Relaxed structures from a DFT study of one Ga atom on free-standing pristine monolayer 1H-MoTe2

They can include metastable forms and reference structures, such as a clean host or a free molecule. Learned potentials proposed many of the starting structures, and made any amorphous part.

A slab (GaMo21Te42, net moment 1 μB), relaxed in r2SCAN+rVV10:
64
Lattice="15.928 3.0653 0 -10.6187 12.2614 0 0 0 18" pbc="T T F"
Te 5.315 1.027 6.201
Te -0.01 4.085 6.209
Te 3.542 4.082 6.211
Te 7.08 4.086 6.2
Te 10.619 4.09 6.201
Te 14.149 4.092 6.201
Te 1.765 7.145 6.202
Te -5.318 7.152 6.211
Te -1.777 7.16 6.202
Te 5.31 7.153 6.201
Te 8.846 7.152 6.201
Te 12.387 7.152 6.201
Te -3.542 10.228 6.208
Te 0.006 10.219 6.202
Te 3.546 10.212 6.209
Te 7.077 10.21 6.201
Te -1.773 13.285 6.201
Te 1.77 13.289 6.21
Te 1.767 1.015 6.259
Te -7.089 10.223 6.26
Te 5.314 13.288 6.26
Mo 3.583 2.049 8.014
Mo 7.078 2.046 8.002
Mo 10.609 2.046 7.995
Mo -0.048 2.053 8.014
Mo -1.778 5.119 7.996
Mo 1.763 5.103 8.001
Mo 5.316 5.115 7.995
Mo 8.848 5.109 7.994
Mo 12.387 5.11 8.002
Mo -3.546 8.184 8.001
Mo -0.002 8.174 7.995
Mo 3.534 8.164 7.997
Mo 7.079 8.174 8.003
Mo 10.62 8.167 7.995
Mo -1.762 11.241 7.996
Mo 1.776 11.238 8
Mo 5.324 11.195 8.014
Mo 8.829 11.197 8.014
Mo -5.282 11.276 8.014
Mo 3.508 14.343 8.014
Mo -8.851 11.242 8.064
Te 5.336 1.039 9.824
Te 1.767 1.092 9.795
Te -3.543 4.091 9.793
Te -0.018 4.108 9.796
Te 3.551 4.106 9.793
Te 7.084 4.094 9.79
Te 10.61 4.089 9.79
Te 14.128 4.105 9.824
Te -5.302 7.133 9.794
Te 1.762 7.148 9.791
Te 5.307 7.149 9.792
Te 8.851 7.145 9.79
Te -1.774 7.161 9.791
Te -7.023 10.184 9.794
Te -3.517 10.224 9.797
Te 0.004 10.215 9.791
Te 3.529 10.194 9.796
Te 7.077 10.185 9.824
Te -1.768 13.284 9.792
Te 1.745 13.285 9.793
Te 5.248 13.25 9.793
Ga -8.853 11.239 11.8

A slab (GaMo21Te42, net moment 1 μB), relaxed in r2SCAN+rVV10:
64
Lattice="15.928 3.0653 0 -10.6187 12.2614 0 0 0 18" pbc="T T F"
Te -0.002 4.109 6.129
Te 3.541 4.089 6.142
Te 7.072 4.086 6.138
Te 10.607 4.081 6.147
Te -5.312 7.151 6.148
Te -1.774 7.152 6.138
Te 1.771 7.155 6.136
Te 5.309 7.163 6.144
Te 8.847 7.152 6.135
Te 12.384 7.151 6.139
Te -7.038 10.205 6.105
Te -3.529 10.216 6.136
Te 0.004 10.213 6.147
Te 3.538 10.225 6.131
Te 7.079 10.225 6.132
Te -5.307 13.275 6.144
Te -1.784 13.28 6.137
Te 1.724 13.268 6.106
Te 1.77 1.034 6.156
Te 14.154 4.096 6.158
Te 5.309 13.325 6.206
Mo 7.074 2.042 7.937
Mo -0.002 2.107 7.941
Mo 3.562 2.052 7.937
Mo -1.769 5.112 7.938
Mo 1.763 5.116 7.937
Mo 5.31 5.114 7.934
Mo 8.836 5.111 7.936
Mo 12.363 5.119 7.937
Mo -7.088 8.187 7.937
Mo -3.535 8.179 7.935
Mo -0.001 8.164 7.935
Mo 3.53 8.187 7.934
Mo 7.09 8.186 7.934
Mo 10.616 8.168 7.935
Mo -8.709 11.235 7.938
Mo -5.298 11.22 7.939
Mo -1.77 11.24 7.936
Mo 1.776 11.25 7.937
Mo 5.308 11.198 7.935
Mo -0.017 14.286 7.939
Mo 3.397 14.295 7.939
Te 5.309 13.319 9.64
Te 1.772 1.04 9.72
Te -0.002 4.119 9.75
Te 3.546 4.098 9.729
Te 7.071 4.089 9.731
Te 10.597 4.083 9.727
Te 14.152 4.101 9.718
Te -5.311 7.151 9.722
Te -1.773 7.154 9.733
Te 1.771 7.156 9.733
Te 5.31 7.163 9.722
Te 8.847 7.153 9.732
Te 12.379 7.159 9.733
Te -3.527 10.214 9.737
Te 0.003 10.211 9.724
Te 3.535 10.216 9.739
Te 7.082 10.216 9.738
Te -5.299 13.276 9.732
Te -1.785 13.279 9.737
Te -7.034 10.199 9.775
Te 1.719 13.264 9.774
Ga 5.31 15.182 11.895

A slab (GaMo21Te42, net moment 1 μB), relaxed in r2SCAN+rVV10:
64
Lattice="15.928 3.0653 0 -10.6187 12.2614 0 0 0 18" pbc="T T F"
Te -0.036 4.128 6.201
Te 7.047 4.072 6.248
Te 10.595 4.073 6.24
Te -5.323 7.125 6.231
Te 1.739 7.143 6.249
Te 5.286 7.128 6.247
Te 8.832 7.13 6.236
Te 12.379 7.145 6.239
Te -1.799 7.154 6.231
Te -7.063 10.165 6.202
Te -3.571 10.21 6.245
Te -0.035 10.215 6.236
Te 3.513 10.202 6.239
Te 7.068 10.199 6.244
Te -1.811 13.282 6.246
Te 1.73 13.262 6.222
Te 1.707 0.987 6.347
Te 5.248 1.011 6.291
Te 3.497 4.049 6.293
Te 14.137 4.073 6.257
Te 5.288 13.267 6.258
Mo -1.781 5.124 8.04
Mo 8.824 5.092 8.04
Mo 12.355 5.106 8.033
Mo -3.564 8.158 8.032
Mo -0.039 8.176 8.033
Mo 3.515 8.158 8.038
Mo 7.066 8.153 8.033
Mo 10.605 8.154 8.031
Mo -1.804 11.236 8.038
Mo 1.734 11.233 8.032
Mo 5.287 11.206 8.033
Mo 8.856 11.218 8.039
Mo -0.022 14.283 8.034
Mo 3.467 14.261 8.039
Mo 3.513 2.032 8.114
Mo 7.051 2.047 8.054
Mo -0.096 2.186 8.052
Mo 1.7 5.102 8.051
Mo 5.297 5.092 8.053
Mo -8.774 11.086 8.052
Mo -5.355 11.19 8.051
Te 1.634 0.945 9.779
Te 10.6 4.073 9.829
Te 14.109 4.071 9.822
Te -5.318 7.118 9.833
Te 8.836 7.138 9.829
Te 12.37 7.145 9.827
Te -1.8 7.159 9.836
Te 1.731 7.167 9.83
Te 5.295 7.154 9.833
Te -3.555 10.189 9.833
Te -0.031 10.215 9.831
Te 3.511 10.205 9.827
Te 7.066 10.196 9.824
Te 5.273 13.244 9.822
Te -1.785 13.276 9.836
Te 1.727 13.257 9.847
Te -0.055 4.142 9.899
Te 3.495 4.138 9.851
Te 7.07 4.085 9.854
Te -7.061 10.14 9.898
Te -5.294 13.225 9.852
Ga 3.403 1.972 11.799

A slab (GaMo21Te42, net moment 1 μB), relaxed in r2SCAN+rVV10:
64
Lattice="15.928 3.0653 0 -10.6187 12.2614 0 0 0 18" pbc="T T F"
Te 3.528 4.285 7.102
Te -3.41 10.109 7.102
Te 5.1 13.108 7.091
Te 1.757 1.237 7.162
Te -0.012 4.111 7.2
Te 7.029 4.075 7.214
Te 10.557 4.062 7.208
Te 14.094 4.07 7.181
Te -5.238 7.081 7.163
Te -1.757 7.104 7.192
Te 8.834 7.144 7.203
Te 12.375 7.105 7.206
Te 1.727 7.182 7.187
Te 5.304 7.191 7.201
Te -6.99 10.089 7.236
Te -0.012 10.212 7.199
Te 3.451 10.155 7.159
Te 7.061 10.233 7.235
Te -1.843 13.254 7.19
Te 1.682 13.273 7.206
Te -5.416 13.22 7.284
Mo 7.041 2.021 9
Mo -0.122 2.086 9
Mo 3.458 2.438 9
Mo -1.779 5.087 9
Mo 8.801 5.106 9
Mo 12.346 5.062 9
Mo 1.773 5.173 9
Mo 5.271 5.157 9
Mo -3.49 8.134 9
Mo 10.625 8.145 9
Mo -0.027 8.172 9
Mo 3.495 8.169 9
Mo 7.072 8.173 9
Mo -5.025 10.974 8.999
Mo 5.15 11.128 9
Mo 8.963 11.078 9
Mo -1.783 11.211 9
Mo 1.748 11.212 9
Ga -9.812 11.506 8.998
Mo -7.368 12.104 8.999
Mo -0.103 14.274 9
Mo 3.422 14.307 9
Te -5.416 13.22 10.714
Te 1.757 1.236 10.838
Te -0.012 4.111 10.8
Te 7.029 4.075 10.786
Te 10.557 4.062 10.793
Te 14.095 4.07 10.819
Te -5.238 7.081 10.837
Te -1.757 7.104 10.808
Te 8.834 7.144 10.797
Te 12.375 7.105 10.794
Te 1.727 7.182 10.813
Te 5.304 7.191 10.8
Te -6.99 10.09 10.764
Te -0.012 10.212 10.801
Te 3.451 10.154 10.842
Te 7.062 10.233 10.765
Te -1.844 13.254 10.81
Te 1.683 13.273 10.794
Te 3.528 4.284 10.898
Te -3.411 10.109 10.897
Te 5.1 13.107 10.909

A slab (GaMo21Te42, net moment 1 μB), relaxed in r2SCAN+rVV10:
64
Lattice="15.928 3.0653 0 -10.6187 12.2614 0 0 0 18" pbc="T T F"
Te 0.01 4.233 7.092
Te -6.955 10.15 7.089
Te 1.619 13.199 7.072
Te 1.852 1.077 7.228
Te -3.532 4.096 7.197
Te 3.54 4.132 7.212
Te 7.062 4.089 7.201
Te 10.595 4.059 7.213
Te 14.099 4.122 7.231
Te -5.298 7.135 7.208
Te 8.858 7.138 7.206
Te -1.778 7.16 7.206
Te 1.78 7.188 7.195
Te 5.317 7.179 7.207
Te -3.52 10.208 7.194
Te -0.023 10.194 7.201
Te 3.514 10.231 7.206
Te 7.104 10.211 7.202
Te 5.323 13.214 7.231
Te -5.296 13.265 7.207
Te -1.807 13.272 7.202
Mo 7.065 2.041 8.999
Mo 3.599 2.086 9
Mo 0.033 2.406 9.001
Mo -1.74 5.113 9
Mo 5.312 5.14 9
Mo 8.831 5.091 8.999
Mo 12.336 5.14 9
Mo 1.734 5.162 9
Mo -7.053 8.197 9
Mo -3.539 8.181 9
Mo -0.001 8.167 9
Mo 3.533 8.2 9
Mo 7.104 8.18 9
Mo 10.635 8.161 9
Mo -8.515 11.095 9
Mo -5.297 11.186 9
Mo -1.777 11.229 8.999
Mo 5.317 11.179 9
Mo 1.71 11.261 9
Mo 3.173 14.088 9.001
Mo -0.016 14.241 9
Ga 5.245 15.291 9.004
Te 1.853 1.078 10.774
Te -3.532 4.097 10.802
Te 3.54 4.133 10.788
Te 7.063 4.089 10.797
Te 10.594 4.059 10.786
Te 14.097 4.123 10.771
Te -5.297 7.135 10.791
Te 8.858 7.138 10.794
Te -1.778 7.161 10.793
Te 1.78 7.189 10.805
Te 5.317 7.179 10.792
Te -3.519 10.208 10.805
Te -0.024 10.194 10.798
Te 3.513 10.231 10.793
Te 7.105 10.21 10.798
Te 5.323 13.212 10.771
Te -5.296 13.265 10.793
Te -1.807 13.272 10.797
Te 0.01 4.234 10.908
Te -6.954 10.15 10.911
Te 1.618 13.198 10.928
